Relaxed structures from a DFT study of Ni on C's site in SiC (P63mc)

They can include metastable forms and reference structures, such as a clean host or a free molecule. Learned potentials proposed many of the starting structures, and made any amorphous part.

A periodic cell (C47NiSi48, charge -2), relaxed in r2SCAN:
96
Lattice="0 0 10.0772 9.2335 5.3309 0 0 10.6619 0" pbc="T T T"
Si 4.632 2.676 0.01
Si 0.003 5.317 0.003
Si 3.096 5.338 0.01
Si 6.168 5.337 0.007
Si 1.537 7.986 0.009
Si 4.613 8.008 0.005
Si 3.067 10.67 0.001
Si 6.147 10.661 0.006
Si 7.701 13.313 0.007
C 1.588 2.695 1.786
C 7.649 8.018 1.802
C 9.226 15.94 1.797
C 0.001 5.319 1.892
C 3.087 5.343 1.891
C 6.164 5.335 1.894
C 1.536 7.994 1.895
C 4.611 8.002 1.887
C 3.064 10.669 1.892
C 6.152 10.658 1.892
C 4.63 13.33 1.893
C 7.693 13.315 1.889
Si 9.229 7.107 2.301
Si 3.062 1.799 2.517
Si 1.55 4.424 2.52
Si 4.621 4.446 2.525
Si 3.076 7.118 2.525
Si 6.166 7.12 2.524
Si 7.693 9.74 2.522
Si 1.504 9.789 2.519
Si 4.604 9.777 2.523
Si 6.157 12.429 2.526
Si 9.23 12.428 2.524
Si 7.707 15.101 2.524
Ni 0.122 1.772 4.352
C 4.615 4.448 4.416
C 1.597 4.538 4.408
C 6.094 7.11 4.415
C 3.073 7.153 4.414
C 7.693 9.731 4.417
C 1.489 9.801 4.415
C 4.592 9.782 4.417
C 6.161 12.401 4.415
C 9.226 12.422 4.417
C 3.144 12.456 4.409
C 7.631 15.005 4.413
Si 0.006 5.297 5.026
Si 6.154 5.329 5.028
Si 3.098 5.376 5.036
Si 1.517 8.005 5.034
Si 4.594 8.017 5.035
Si 6.146 10.639 5.035
Si 3.041 10.692 5.027
Si 4.639 13.328 5.036
Si 7.68 13.274 5.037
Si 1.699 2.803 5.138
Si 9.088 5.255 5.128
Si 7.648 7.915 5.105
C 0.001 5.32 6.919
C 6.157 5.33 6.923
C 3.095 5.35 6.925
C 1.536 7.986 6.923
C 4.608 8.007 6.926
C 3.067 10.668 6.917
C 6.146 10.659 6.924
C 4.638 13.331 6.924
C 7.695 13.305 6.928
C 1.604 2.706 7.021
C 7.662 8.003 6.984
C 9.219 15.94 6.999
Si 1.53 0.9 7.543
Si 0.01 3.543 7.548
Si 3.122 3.58 7.577
Si 1.545 6.209 7.553
Si 4.625 6.232 7.56
Si 7.695 6.216 7.563
Si 0.001 8.848 7.577
Si 3.066 8.89 7.555
Si 6.139 8.895 7.569
Si 7.692 11.532 7.557
Si 4.611 11.558 7.552
Si 6.169 14.214 7.559
C 0.005 3.557 9.436
C 3.136 3.586 9.449
C 7.692 6.217 9.445
C 0.003 8.841 9.445
C 6.128 8.904 9.44
C 1.542 11.551 9.433
C 1.547 6.21 9.453
C 4.631 6.234 9.456
C 3.069 8.888 9.453
C 7.694 11.538 9.454
C 4.614 11.559 9.453
C 6.175 14.218 9.456
Si 1.573 2.684 10.028
Si 7.681 8.007 10.04
Si 0.001 10.638 10.036

A periodic cell (C47NiSi48, charge -2, atomic moments summing to 1.1 μB), relaxed in r2SCAN:
96
Lattice="0 0 10.0772 9.2335 5.3309 0 0 10.6619 0" pbc="T T T"
Si 4.625 2.674 0.014
Si 3.09 5.332 0.013
Si 6.168 5.338 0.004
Si 1.534 7.982 0.006
Si 4.609 8.007 0.006
Si 9.232 10.647 0.006
Si 3.065 10.668 0.006
Si 6.142 10.663 0.005
Si 7.699 13.315 0.007
C 1.571 2.685 1.811
C 7.631 8.024 1.784
C 9.225 15.927 1.787
C 4.619 2.666 1.895
C 3.08 5.332 1.895
C 6.163 5.335 1.893
C 1.536 7.986 1.89
C 4.604 7.999 1.89
C 9.231 10.647 1.895
C 3.063 10.667 1.895
C 6.145 10.665 1.889
C 7.691 13.315 1.892
Si 9.196 7.092 2.283
Si 3.052 1.791 2.531
Si 1.539 4.413 2.53
Si 4.621 4.444 2.526
Si 3.074 7.106 2.526
Si 6.163 7.123 2.522
Si 7.682 9.749 2.521
Si 1.511 9.776 2.523
Si 4.604 9.777 2.525
Si 6.152 12.436 2.527
Si 9.231 12.426 2.525
Si 7.712 15.105 2.523
Ni 0.06 1.799 4.327
C 4.632 4.449 4.418
C 1.58 4.485 4.423
C 0.003 7.091 4.418
C 3.083 7.111 4.414
C 6.109 7.124 4.414
C 1.554 9.718 4.415
C 4.603 9.783 4.418
C 7.656 9.81 4.414
C 6.163 12.437 4.415
C 3.138 12.451 4.423
C 7.685 15.055 4.416
Si 0 5.303 5.027
Si 3.103 5.348 5.038
Si 6.181 5.345 5.026
Si 1.545 7.969 5.035
Si 4.598 8.009 5.033
Si 3.055 10.674 5.027
Si 6.137 10.677 5.034
Si 4.646 13.338 5.038
Si 7.697 13.302 5.033
Si 7.634 8.035 5.09
Si 0.006 10.578 5.101
Si 1.657 2.731 5.155
C 0.001 5.322 6.921
C 3.094 5.34 6.928
C 6.161 5.334 6.92
C 1.541 7.978 6.925
C 4.606 8.006 6.924
C 3.071 10.666 6.921
C 6.143 10.671 6.924
C 4.635 13.335 6.929
C 7.697 13.312 6.925
C 1.597 2.698 7.021
C 7.658 8.019 6.983
C 0.001 10.614 6.987
Si 7.702 6.222 7.545
Si 1.535 0.894 7.552
Si 0.005 3.546 7.552
Si 3.118 3.576 7.587
Si 1.546 6.207 7.558
Si 4.627 6.231 7.557
Si 0.003 8.852 7.569
Si 3.067 8.887 7.556
Si 6.132 8.901 7.565
Si 7.693 11.538 7.556
Si 4.61 11.56 7.557
Si 6.171 14.218 7.557
C -0.001 3.557 9.439
C 7.692 6.218 9.432
C 0.002 8.838 9.438
C 6.117 8.909 9.435
C 1.542 11.547 9.44
C 3.121 3.577 9.457
C 1.545 6.205 9.456
C 4.626 6.23 9.456
C 3.066 8.886 9.454
C 7.691 11.539 9.454
C 4.609 11.561 9.456
C 6.17 14.218 9.456
Si 1.558 2.676 10.043
Si 7.668 8.01 10.03
Si 9.231 15.964 10.031

A periodic cell (C47NiSi48), relaxed in r2SCAN:
96
Lattice="0 0 10.0772 9.2335 5.3309 0 0 10.6619 0" pbc="T T T"
Si 6.16 5.34 0.008
Si 1.544 7.994 0.026
Si 3.074 10.672 0.003
Si 6.148 10.672 -0.001
Si 7.693 13.323 0.025
C 1.628 2.751 1.76
C 7.648 8.062 1.794
C 0.001 0.032 1.888
C 4.627 2.685 1.881
C 0.002 5.345 1.887
C 6.168 5.347 1.898
C 3.096 5.36 1.881
C 1.544 8.012 1.909
C 4.621 8.017 1.886
C 3.068 10.678 1.895
C 6.148 10.682 1.888
C 7.696 13.341 1.906
Si 0.042 1.943 2.228
Si 3.078 1.803 2.492
Si 1.557 4.472 2.5
Si 4.623 4.459 2.518
Si 7.704 4.461 2.537
Si 0.001 7.118 2.527
Si 3.086 7.129 2.521
Si 6.169 7.13 2.503
Si 1.523 9.798 2.538
Si 4.611 9.79 2.52
Si 7.687 9.791 2.514
Si 6.154 12.451 2.521
Ni 0.003 1.502 4.242
C 3.071 1.779 4.393
C 4.617 4.444 4.412
C 1.549 4.469 4.399
C 3.087 7.114 4.413
C 6.157 7.105 4.404
C 1.529 9.76 4.438
C 4.603 9.775 4.414
C 7.691 9.768 4.414
C 6.141 12.417 4.412
C 9.228 12.432 4.422
C 7.66 15.049 4.436
Si 1.559 2.706 5.036
Si 4.616 2.668 5.033
Si 3.088 5.341 5.034
Si 6.155 5.329 5.043
Si 4.612 8.003 5.037
Si 3.063 10.67 5.041
Si 6.14 10.654 5.039
Si 9.232 10.656 5.034
Si 1.538 7.974 5.052
Si 7.67 7.997 5.09
Si 7.676 13.285 5.051
Si 9.187 15.741 5.296
C 1.537 2.667 6.924
C 3.081 5.335 6.915
C 6.156 5.33 6.929
C 1.536 7.983 6.941
C 4.609 7.998 6.921
C 3.071 10.663 6.926
C 6.148 10.66 6.922
C 9.232 10.661 6.922
C 4.622 13.325 6.914
C 7.693 13.31 6.942
C 7.681 7.999 6.962
C 9.226 15.911 7.101
Si 3.096 3.564 7.535
Si 1.544 6.21 7.561
Si 4.619 6.224 7.557
Si 7.689 6.212 7.583
Si 3.071 8.884 7.563
Si 6.136 8.894 7.556
Si 9.232 8.891 7.551
Si 1.538 11.544 7.569
Si 7.688 11.538 7.564
Si 4.612 11.553 7.555
Si 6.16 14.213 7.563
Si 9.232 14.154 7.642
C 0.005 3.569 9.431
C 3.114 3.582 9.407
C 6.129 8.91 9.429
C 1.546 0.904 9.453
C 6.168 3.562 9.457
C 1.545 6.222 9.457
C 4.626 6.233 9.451
C 7.688 6.233 9.463
C 0.002 8.857 9.508
C 3.071 8.893 9.459
C 4.613 11.562 9.451
C 7.692 11.551 9.458
Si 1.578 2.704 10.003
Si 7.67 8.028 10.022
Si -0.001 0.005 10.069
Si 4.624 2.679 10.069
Si 0.001 5.337 10.076
Si 3.09 5.343 10.069
Si 4.614 8.01 10.075

A periodic cell (C47NiSi48, atomic moments summing to 1.1 μB), relaxed in r2SCAN:
96
Lattice="0 0 10.0772 9.2335 5.3309 0 0 10.6619 0" pbc="T T T"
Si 4.629 2.671 0.007
Si 0.001 5.325 0.001
Si 3.09 5.34 0.006
Si 6.16 5.333 0.003
Si 1.539 7.987 0.007
Si 3.072 10.666 0.001
Si 6.148 10.663 0
Si 7.694 13.315 0.006
C 1.569 2.69 1.823
C 7.649 8.02 1.816
C 9.224 15.957 1.827
C 4.623 2.669 1.891
C 0 5.325 1.891
C 3.083 5.341 1.889
C 6.158 5.333 1.891
C 1.536 7.996 1.893
C 4.611 8.003 1.885
C 3.067 10.669 1.893
C 6.15 10.661 1.887
C 7.691 13.318 1.889
Si 9.212 7.12 2.278
Si 3.072 1.79 2.511
Si 1.547 4.444 2.514
Si 4.617 4.446 2.52
Si 3.076 7.117 2.519
Si 6.151 7.113 2.511
Si 1.52 9.779 2.511
Si 4.607 9.777 2.519
Si 7.689 9.765 2.51
Si 6.153 12.432 2.52
Si 9.23 12.433 2.52
Si 7.692 15.095 2.517
Ni 0.13 1.729 4.364
C 4.615 4.447 4.415
C 1.58 4.521 4.41
C 3.082 7.139 4.411
C 6.124 7.106 4.408
C 1.519 9.777 4.412
C 4.602 9.778 4.413
C 7.691 9.764 4.409
C 3.113 12.449 4.41
C 6.152 12.411 4.411
C 9.228 12.431 4.415
C 7.643 15.028 4.412
Si 0.003 5.323 5.035
Si 6.151 5.326 5.036
Si 3.104 5.374 5.04
Si 1.531 7.986 5.04
Si 4.601 8.012 5.036
Si 3.061 10.675 5.037
Si 6.14 10.654 5.037
Si 4.641 13.332 5.04
Si 7.677 13.279 5.041
Si 1.717 2.818 5.144
Si 7.623 7.998 5.084
Si 9.149 15.816 5.144
C 0.002 5.327 6.922
C 3.092 5.342 6.927
C 6.157 5.33 6.923
C 1.539 7.988 6.926
C 4.612 8.003 6.922
C 3.072 10.665 6.921
C 6.15 10.66 6.922
C 4.63 13.331 6.926
C 7.695 13.31 6.928
C 1.583 2.695 6.998
C 7.683 7.998 6.957
C 9.226 15.948 6.996
Si 1.541 0.89 7.554
Si 0.007 3.558 7.556
Si 3.119 3.578 7.586
Si 1.546 6.213 7.559
Si 4.625 6.23 7.56
Si 7.69 6.213 7.563
Si 0 8.843 7.585
Si 3.073 8.887 7.558
Si 6.14 8.894 7.561
Si 7.693 11.538 7.56
Si 4.615 11.554 7.557
Si 6.167 14.213 7.56
C 1.539 0.889 9.443
C 0.001 3.556 9.442
C 7.692 6.219 9.445
C 6.135 8.899 9.436
C 3.114 3.575 9.457
C 1.544 6.213 9.455
C 4.625 6.229 9.453
C 0.001 8.851 9.456
C 3.071 8.888 9.454
C 7.693 11.541 9.454
C 4.613 11.557 9.454
C 6.168 14.217 9.455
Si 1.562 2.681 10.034
Si 7.673 8.009 10.031
Si 9.231 15.97 10.037
Si 4.612 8.004 10.076

A periodic cell (C47NiSi48, charge +2), relaxed in r2SCAN:
96
Lattice="0 0 10.0772 9.2335 5.3309 0 0 10.6619 0" pbc="T T T"
Si 0.001 5.343 0
Si 6.145 5.325 0
Si 3.089 10.656 -0.001
C 1.545 2.669 1.911
C 4.619 2.666 1.877
C 0 5.336 1.885
C 3.08 5.333 1.877
C 6.151 5.328 1.885
C 1.539 7.994 1.876
C 4.614 7.998 1.877
C 7.687 8 1.912
C 3.082 10.659 1.885
C 6.154 10.662 1.876
C 7.694 13.324 1.877
C 9.232 15.984 1.911
Si 9.232 7.107 2.369
Si 4.612 4.44 2.511
Si 1.543 4.467 2.506
Si 3.076 7.109 2.506
Si 6.13 7.099 2.506
Si 1.557 9.757 2.505
Si 4.62 9.771 2.511
Si 7.689 9.798 2.505
Si 3.101 12.43 2.505
Si 6.155 12.437 2.506
Si 9.232 12.443 2.511
Si 7.674 15.086 2.506
C 4.621 4.445 4.408
C 1.555 4.479 4.393
C -0.001 7.103 4.408
C 3.077 7.111 4.403
C 6.116 7.103 4.394
C 1.562 9.743 4.393
C 4.612 9.775 4.408
C 7.68 9.809 4.393
C 3.117 12.434 4.393
C 6.157 12.435 4.402
C 7.67 15.072 4.394
Si 1.718 2.769 5.03
Si 0.001 5.333 5.038
Si 6.154 5.33 5.039
Si 3.102 5.352 5.036
Si 1.544 7.966 5.037
Si 4.586 8.007 5.035
Si 7.517 8.098 5.028
Si -0.001 10.457 5.029
Si 3.08 10.661 5.037
Si 6.132 10.681 5.036
Si 4.646 13.337 5.036
Si 7.689 13.295 5.035
Ni 0.003 1.778 5.758
C 0 0.001 6.944
C 1.539 2.665 6.943
C 0.001 5.34 6.919
C 3.078 5.333 6.92
C 6.148 5.326 6.921
C 1.54 7.997 6.92
C 4.616 7.995 6.92
C 7.696 7.995 6.945
C 3.086 10.657 6.919
C 6.157 10.662 6.92
C 4.619 13.326 6.92
C 7.694 13.327 6.92
Si 0.001 3.603 7.588
Si 3.099 3.565 7.558
Si 1.543 6.223 7.557
Si 4.614 6.221 7.557
Si 7.654 6.195 7.589
Si 0.001 8.865 7.557
Si 3.08 8.881 7.557
Si 6.14 8.895 7.557
Si 1.583 11.526 7.588
Si 4.622 11.551 7.557
Si 7.693 11.553 7.557
Si 6.156 14.211 7.557
C 6.157 3.555 9.447
C 1.54 6.22 9.446
C 4.619 6.219 9.447
C 3.079 8.886 9.446
C 4.618 11.55 9.446
C 7.697 11.55 9.446
C 0.001 3.557 9.466
C 3.079 3.554 9.452
C 7.693 6.218 9.466
C 0.001 8.886 9.451
C 6.158 8.885 9.451
C 1.543 11.549 9.466
Si 1.542 2.667 10.062
Si 3.079 5.337 10.07
Si 1.544 7.994 10.069
Si 4.613 7.994 10.069
Si 7.691 7.998 10.062
Si 0 10.658 10.062
Si 6.156 10.667 10.069
Si 4.622 13.325 10.07
Si 7.691 13.324 10.07

A periodic cell (C47NiSi48, charge -4), relaxed in r2SCAN:
96
Lattice="0 0 10.0772 9.2335 5.3309 0 0 10.6619 0" pbc="T T T"
Si 4.625 2.677 0.004
Si 3.092 5.331 0.004
Si 1.532 7.98 0.002
Si 4.608 8.01 0.002
Si 6.139 10.664 0.002
Si 7.702 13.312 0.003
C 1.569 2.68 1.807
C 7.656 8.013 1.795
C 9.23 15.951 1.799
C 4.625 2.669 1.884
C -0.001 5.314 1.885
C 3.086 5.334 1.884
C 6.169 5.338 1.884
C 1.54 7.983 1.882
C 4.604 7.999 1.881
C 3.064 10.667 1.884
C 6.145 10.668 1.882
C 7.692 13.315 1.882
Si 9.224 7.106 2.425
Si 3.052 1.793 2.523
Si 1.54 4.407 2.525
Si 4.626 4.447 2.521
Si 3.077 7.106 2.526
Si 6.172 7.128 2.518
Si 7.684 9.743 2.524
Si 1.509 9.777 2.523
Si 4.603 9.778 2.521
Si 6.155 12.44 2.527
Si 9.231 12.423 2.521
Si 7.721 15.108 2.52
Ni 0.01 1.788 4.437
C 1.604 4.508 4.405
C 4.644 4.457 4.411
C 0.001 7.074 4.411
C 3.085 7.105 4.41
C 6.071 7.139 4.399
C 1.569 9.666 4.405
C 4.589 9.79 4.411
C 7.615 9.852 4.403
C 6.16 12.447 4.411
C 3.174 12.457 4.404
C 7.681 15.019 4.4
Si 4.652 2.686 5.026
Si 3.112 5.349 5.025
Si 6.21 5.362 5.007
Si 1.545 7.945 5.025
Si 4.587 8.018 5.021
Si 9.23 10.605 5.009
Si 3.032 10.683 5.009
Si 6.116 10.691 5.025
Si 7.699 13.291 5.021
Si 1.66 2.728 5.081
Si 7.595 8.069 5.065
Si 0.019 10.546 5.065
C 3.098 5.342 6.918
C 6.168 5.337 6.907
C 1.539 7.969 6.919
C 4.601 8.009 6.919
C 9.232 10.647 6.908
C 3.066 10.666 6.908
C 6.134 10.674 6.92
C 4.637 13.338 6.918
C 7.698 13.307 6.92
C 1.597 2.696 6.991
C 7.641 8.031 6.983
C 0.005 10.599 6.982
Si 1.523 0.899 7.522
Si 0.004 3.531 7.519
Si 1.546 6.199 7.543
Si 4.63 6.23 7.544
Si 7.717 6.232 7.512
Si 3.06 8.886 7.545
Si 7.689 11.533 7.545
Si 4.604 11.565 7.544
Si 6.172 14.22 7.544
Si 3.108 3.57 7.56
Si 0.005 8.855 7.56
Si 6.133 8.902 7.56
C 1.54 0.888 9.424
C 0.002 3.554 9.423
C 3.123 3.579 9.444
C 1.546 6.203 9.444
C 4.63 6.232 9.446
C 7.697 6.22 9.418
C 0.002 8.838 9.44
C 3.063 8.887 9.445
C 6.116 8.91 9.44
C 7.691 11.536 9.445
C 4.606 11.563 9.444
C 6.174 14.22 9.446
Si 1.556 2.673 10.044
Si 7.679 8.005 10.037
Si 0 10.644 10.04
Si 0.001 5.309 10.075
Si 6.177 5.343 10.073
Si 3.059 10.672 10.075

A periodic cell (C47NiSi48, charge -3, atomic moments summing to 0.6 μB), relaxed in r2SCAN:
96
Lattice="0 0 10.0772 9.2335 5.3309 0 0 10.6619 0" pbc="T T T"
Si 4.626 2.678 0.01
Si -0.001 5.312 0.003
Si 3.092 5.334 0.009
Si 6.17 5.34 0.004
Si 1.532 7.985 0.007
Si 4.607 8.009 0.008
Si 3.062 10.671 0.003
Si 6.141 10.665 0.009
Si 7.701 13.315 0.006
C 1.579 2.685 1.797
C 7.65 8.014 1.8
C 9.23 15.941 1.799
C 3.083 5.335 1.89
C 6.165 5.336 1.892
C 1.536 7.987 1.89
C 4.606 7.999 1.889
C 9.231 10.644 1.892
C 3.064 10.668 1.891
C 6.147 10.665 1.891
C 4.626 13.33 1.891
C 7.694 13.317 1.888
Si 9.229 7.097 2.358
Si 3.057 1.795 2.527
Si 1.542 4.41 2.527
Si 4.622 4.446 2.526
Si 3.074 7.109 2.529
Si 6.167 7.123 2.527
Si 7.685 9.739 2.527
Si 1.509 9.78 2.525
Si 4.603 9.777 2.525
Si 6.157 12.437 2.529
Si 9.23 12.424 2.526
Si 7.715 15.108 2.526
Ni 0.033 1.839 4.386
C 4.629 4.449 4.417
C 1.593 4.505 4.412
C 3.069 7.12 4.415
C 6.057 7.122 4.412
C 1.534 9.726 4.414
C 4.593 9.784 4.417
C 7.645 9.793 4.416
C 3.175 12.449 4.412
C 6.168 12.433 4.415
C 9.23 12.411 4.417
C 7.671 15.031 4.411
Si 6.181 5.346 5.019
Si 3.099 5.353 5.033
Si 1.531 7.972 5.032
Si 4.576 8.015 5.032
Si 9.231 10.612 5.021
Si 3.042 10.682 5.02
Si 6.131 10.671 5.033
Si 4.652 13.336 5.035
Si 7.696 13.293 5.03
Si 1.693 2.737 5.114
Si 7.579 7.995 5.102
Si 9.194 15.939 5.079
C 3.093 5.345 6.924
C 6.16 5.335 6.917
C 1.534 7.978 6.924
C 4.599 8.009 6.927
C 9.231 10.648 6.916
C 3.066 10.667 6.916
C 6.137 10.671 6.925
C 4.637 13.336 6.925
C 7.697 13.31 6.925
C 1.598 2.697 7.011
C 7.638 8.021 6.996
C 9.229 15.946 6.98
Si 1.527 0.899 7.538
Si 0.002 3.535 7.534
Si 7.703 6.226 7.54
Si 3.113 3.574 7.57
Si 1.543 6.205 7.551
Si 4.624 6.232 7.554
Si 0.002 8.86 7.565
Si 3.06 8.889 7.553
Si 6.128 8.904 7.572
Si 7.69 11.535 7.553
Si 4.606 11.563 7.552
Si 6.17 14.219 7.553
C 1.54 0.889 9.432
C 0.001 3.555 9.432
C 3.127 3.583 9.447
C 7.693 6.218 9.434
C 0.001 8.844 9.44
C 6.116 8.91 9.446
C 1.544 6.207 9.452
C 4.628 6.234 9.454
C 3.064 8.889 9.451
C 7.69 11.539 9.452
C 4.608 11.563 9.453
C 6.173 14.22 9.453
Si 1.563 2.679 10.038
Si 7.676 8.007 10.04
Si 0 10.642 10.041

A periodic cell (C47NiSi48, charge -1, atomic moments summing to 0.5 μB), relaxed in r2SCAN:
96
Lattice="0 0 10.0772 9.2335 5.3309 0 0 10.6619 0" pbc="T T T"
Si 4.626 2.68 0.002
Si 0.003 5.329 0
Si 3.093 5.341 0.003
Si 6.162 5.339 0.009
Si 1.541 7.991 0.019
Si 4.614 8.012 0
Si 3.068 10.675 0.003
Si 6.147 10.667 0.001
Si 7.695 13.318 0.019
C 1.601 2.727 1.775
C 7.64 8.047 1.79
C 9.228 15.986 1.836
C 4.627 2.679 1.887
C 0.002 5.335 1.889
C 6.163 5.343 1.897
C 3.089 5.355 1.889
C 1.539 8.007 1.903
C 4.614 8.014 1.886
C 3.065 10.679 1.894
C 6.149 10.674 1.889
C 7.693 13.331 1.9
Si 0.005 1.87 2.267
Si 3.067 1.807 2.505
Si 1.552 4.45 2.512
Si 4.62 4.456 2.522
Si 7.705 4.456 2.534
Si 3.08 7.128 2.524
Si 6.165 7.127 2.513
Si 1.509 9.801 2.524
Si 4.606 9.788 2.521
Si 7.689 9.77 2.516
Si 6.154 12.443 2.524
Si 9.231 12.441 2.526
Ni 0.104 1.597 4.304
C 4.612 4.448 4.415
C 1.574 4.505 4.408
C 3.079 7.139 4.415
C 6.126 7.108 4.409
C 1.504 9.79 4.425
C 4.596 9.781 4.415
C 7.692 9.752 4.412
C 6.149 12.406 4.414
C 9.227 12.43 4.42
C 3.109 12.455 4.404
C 7.634 15.015 4.43
Si 0.002 5.315 5.029
Si 6.151 5.33 5.034
Si 3.091 5.365 5.036
Si 1.525 7.995 5.044
Si 4.606 8.012 5.035
Si 6.144 10.644 5.035
Si 3.05 10.686 5.034
Si 4.631 13.33 5.034
Si 7.674 13.274 5.047
Si 1.626 2.757 5.091
Si 7.685 7.948 5.067
Si 9.124 15.8 5.236
C 0.002 5.328 6.92
C 3.089 5.344 6.921
C 6.155 5.331 6.926
C 1.538 7.987 6.933
C 4.61 8.004 6.923
C 3.068 10.669 6.921
C 6.147 10.661 6.921
C 4.628 13.33 6.92
C 7.692 13.306 6.938
C 1.574 2.694 6.974
C 7.681 7.998 6.956
C 9.22 15.917 7.066
Si 0.004 3.555 7.55
Si 1.532 0.892 7.555
Si 3.11 3.575 7.562
Si 1.546 6.212 7.558
Si 4.623 6.23 7.558
Si 7.69 6.216 7.574
Si 3.071 8.891 7.558
Si 6.144 8.893 7.553
Si 7.691 11.534 7.561
Si 4.612 11.556 7.554
Si 6.164 14.214 7.562
Si 9.232 14.16 7.616
C 1.541 0.898 9.443
C 0.002 3.564 9.433
C 3.122 3.585 9.431
C 6.129 8.908 9.427
C 1.548 6.217 9.456
C 4.627 6.236 9.454
C 7.687 6.226 9.453
C 0.001 8.845 9.48
C 3.07 8.894 9.456
C 7.692 11.545 9.457
C 4.613 11.563 9.453
C 6.171 14.221 9.457
Si 1.572 2.695 10.018
Si 7.671 8.019 10.028
Si 9.23 15.982 10.052

A periodic cell (C47NiSi48, charge -1, atomic moments summing to 1.6 μB), relaxed in r2SCAN:
96
Lattice="0 0 10.0772 9.2335 5.3309 0 0 10.6619 0" pbc="T T T"
Si 4.626 2.673 0.005
Si 0.001 5.321 0.002
Si 3.09 5.335 0.005
Si 6.165 5.335 0.001
Si 1.538 7.985 0.004
Si 4.609 8.004 0.005
Si 3.07 10.667 0.002
Si 6.146 10.665 0.004
Si 7.698 13.315 0.004
C 1.569 2.682 1.827
C 7.664 8.013 1.824
C 0 10.625 1.825
C 0.001 5.321 1.891
C 3.085 5.335 1.888
C 6.165 5.335 1.892
C 1.54 7.987 1.887
C 4.61 8 1.888
C 3.07 10.667 1.891
C 6.149 10.665 1.887
C 4.625 13.331 1.888
C 7.695 13.318 1.887
Si 9.231 7.106 2.365
Si 3.073 1.788 2.518
Si 1.546 4.432 2.519
Si 4.623 4.445 2.521
Si -0.001 7.098 2.521
Si 3.078 7.108 2.523
Si 6.16 7.119 2.518
Si 1.527 9.77 2.517
Si 4.608 9.777 2.521
Si 7.686 9.763 2.517
Si 6.155 12.437 2.523
Si 7.707 15.101 2.518
Ni 0 1.776 4.431
C 4.63 4.449 4.415
C 1.581 4.494 4.41
C 0 7.092 4.414
C 3.079 7.109 4.412
C 6.091 7.12 4.41
C 1.565 9.707 4.41
C 4.604 9.78 4.415
C 7.651 9.827 4.409
C 3.144 12.448 4.41
C 6.157 12.438 4.412
C 7.674 15.042 4.41
Si 0 5.312 5.029
Si 6.175 5.341 5.029
Si 3.105 5.352 5.036
Si 1.545 7.96 5.036
Si 4.585 8.009 5.035
Si 3.063 10.671 5.028
Si 6.128 10.685 5.035
Si 4.649 13.339 5.036
Si 7.69 13.292 5.035
Si 1.679 2.745 5.098
Si 7.556 8.08 5.096
Si 0.004 10.499 5.096
C 4.63 2.673 6.925
C 0.001 5.324 6.919
C 3.092 5.338 6.925
C 6.162 5.333 6.919
C 1.54 7.981 6.925
C 4.606 8.005 6.925
C 3.073 10.665 6.919
C 6.143 10.668 6.925
C 7.697 13.312 6.925
C 1.579 2.688 6.981
C 7.657 8.019 6.98
C 0.002 10.616 6.98
Si 1.538 0.89 7.546
Si 0.002 3.55 7.546
Si 7.7 6.221 7.545
Si 3.108 3.571 7.575
Si 1.545 6.208 7.556
Si 4.626 6.229 7.556
Si 0.002 8.852 7.575
Si 3.068 8.887 7.556
Si 6.129 8.902 7.575
Si 7.692 11.539 7.556
Si 4.611 11.56 7.556
Si 6.169 14.217 7.556
C 0.003 3.555 9.44
C 7.696 6.219 9.439
C 1.542 11.551 9.439
C 3.11 3.572 9.453
C 1.545 6.21 9.453
C 4.626 6.228 9.453
C 0.002 8.851 9.451
C 3.07 8.887 9.453
C 6.128 8.902 9.451
C 7.693 11.54 9.452
C 4.612 11.559 9.452
C 6.168 14.218 9.453
Si 1.558 2.675 10.044
Si 7.678 8.006 10.042
Si 0.002 10.641 10.042

A periodic cell (C47NiSi48, charge +1, atomic moments summing to 0.5 μB), relaxed in r2SCAN:
96
Lattice="0 0 10.0772 9.2335 5.3309 0 0 10.6619 0" pbc="T T T"
Si 0.001 5.34 0
Si 6.148 5.326 0
Si 3.086 10.658 -0.001
C 1.562 2.679 1.863
C 0 5.332 1.883
C 3.082 5.335 1.877
C 6.154 5.33 1.884
C 1.54 7.992 1.877
C 4.613 7.998 1.877
C 7.673 8.009 1.864
C 0 10.637 1.865
C 3.079 10.661 1.883
C 6.152 10.664 1.877
C 4.622 13.328 1.877
C 7.694 13.323 1.877
Si 0.001 1.778 2.393
Si 1.544 4.449 2.497
Si 4.615 4.442 2.509
Si -0.001 7.108 2.509
Si 3.077 7.109 2.506
Si 6.147 7.108 2.498
Si 1.541 9.765 2.498
Si 4.616 9.773 2.509
Si 7.689 9.779 2.498
Si 3.086 12.44 2.497
Si 6.155 12.437 2.506
Si 7.69 15.096 2.498
C 4.622 4.445 4.405
C 1.547 4.458 4.39
C -0.001 7.101 4.406
C 3.077 7.111 4.402
C 6.137 7.106 4.391
C 1.549 9.76 4.39
C 4.611 9.776 4.406
C 7.688 9.789 4.39
C 3.095 12.437 4.39
C 6.157 12.435 4.402
C 7.684 15.088 4.391
Si 1.664 2.738 5.048
Si 0 5.325 5.03
Si 3.093 5.342 5.03
Si 6.161 5.334 5.031
Si 1.54 7.978 5.031
Si 4.598 8.005 5.03
Si 7.568 8.069 5.049
Si -0.001 10.516 5.049
Si 3.073 10.665 5.03
Si 6.14 10.672 5.031
Si 4.633 13.335 5.03
Si 7.693 13.307 5.03
Ni 0.001 1.777 5.928
C 0.001 5.342 6.915
C 3.079 5.333 6.915
C 6.146 5.325 6.916
C 1.54 7.995 6.915
C 4.615 7.997 6.915
C 3.087 10.656 6.915
C 6.155 10.663 6.915
C 4.619 13.327 6.915
C 7.694 13.325 6.915
C 1.562 2.679 6.976
C 7.672 8.008 6.979
C 9.232 15.967 6.979
Si 0.001 3.611 7.601
Si 3.102 3.568 7.561
Si 1.545 6.222 7.551
Si 4.613 6.223 7.552
Si 7.646 6.191 7.602
Si 0.001 8.859 7.562
Si 3.078 8.88 7.551
Si 6.135 8.897 7.561
Si 1.589 11.522 7.601
Si 4.622 11.554 7.551
Si 7.691 11.552 7.551
Si 6.158 14.21 7.552
C 3.093 3.562 9.444
C 1.542 6.217 9.443
C 4.62 6.223 9.443
C 0.001 8.87 9.444
C 3.076 8.886 9.443
C 6.144 8.893 9.444
C 7.695 11.548 9.443
C 4.616 11.554 9.443
C 6.161 14.216 9.443
C 0.002 3.56 9.467
C 7.691 6.217 9.467
C 1.545 11.548 9.466
Si 1.551 2.672 10.06
Si 3.082 5.335 10.069
Si 1.541 7.991 10.068
Si 4.612 7.998 10.069
Si 7.684 8.003 10.06
Si 0 10.649 10.06
Si 6.152 10.666 10.068
Si 4.623 13.329 10.069
Si 7.694 13.322 10.069
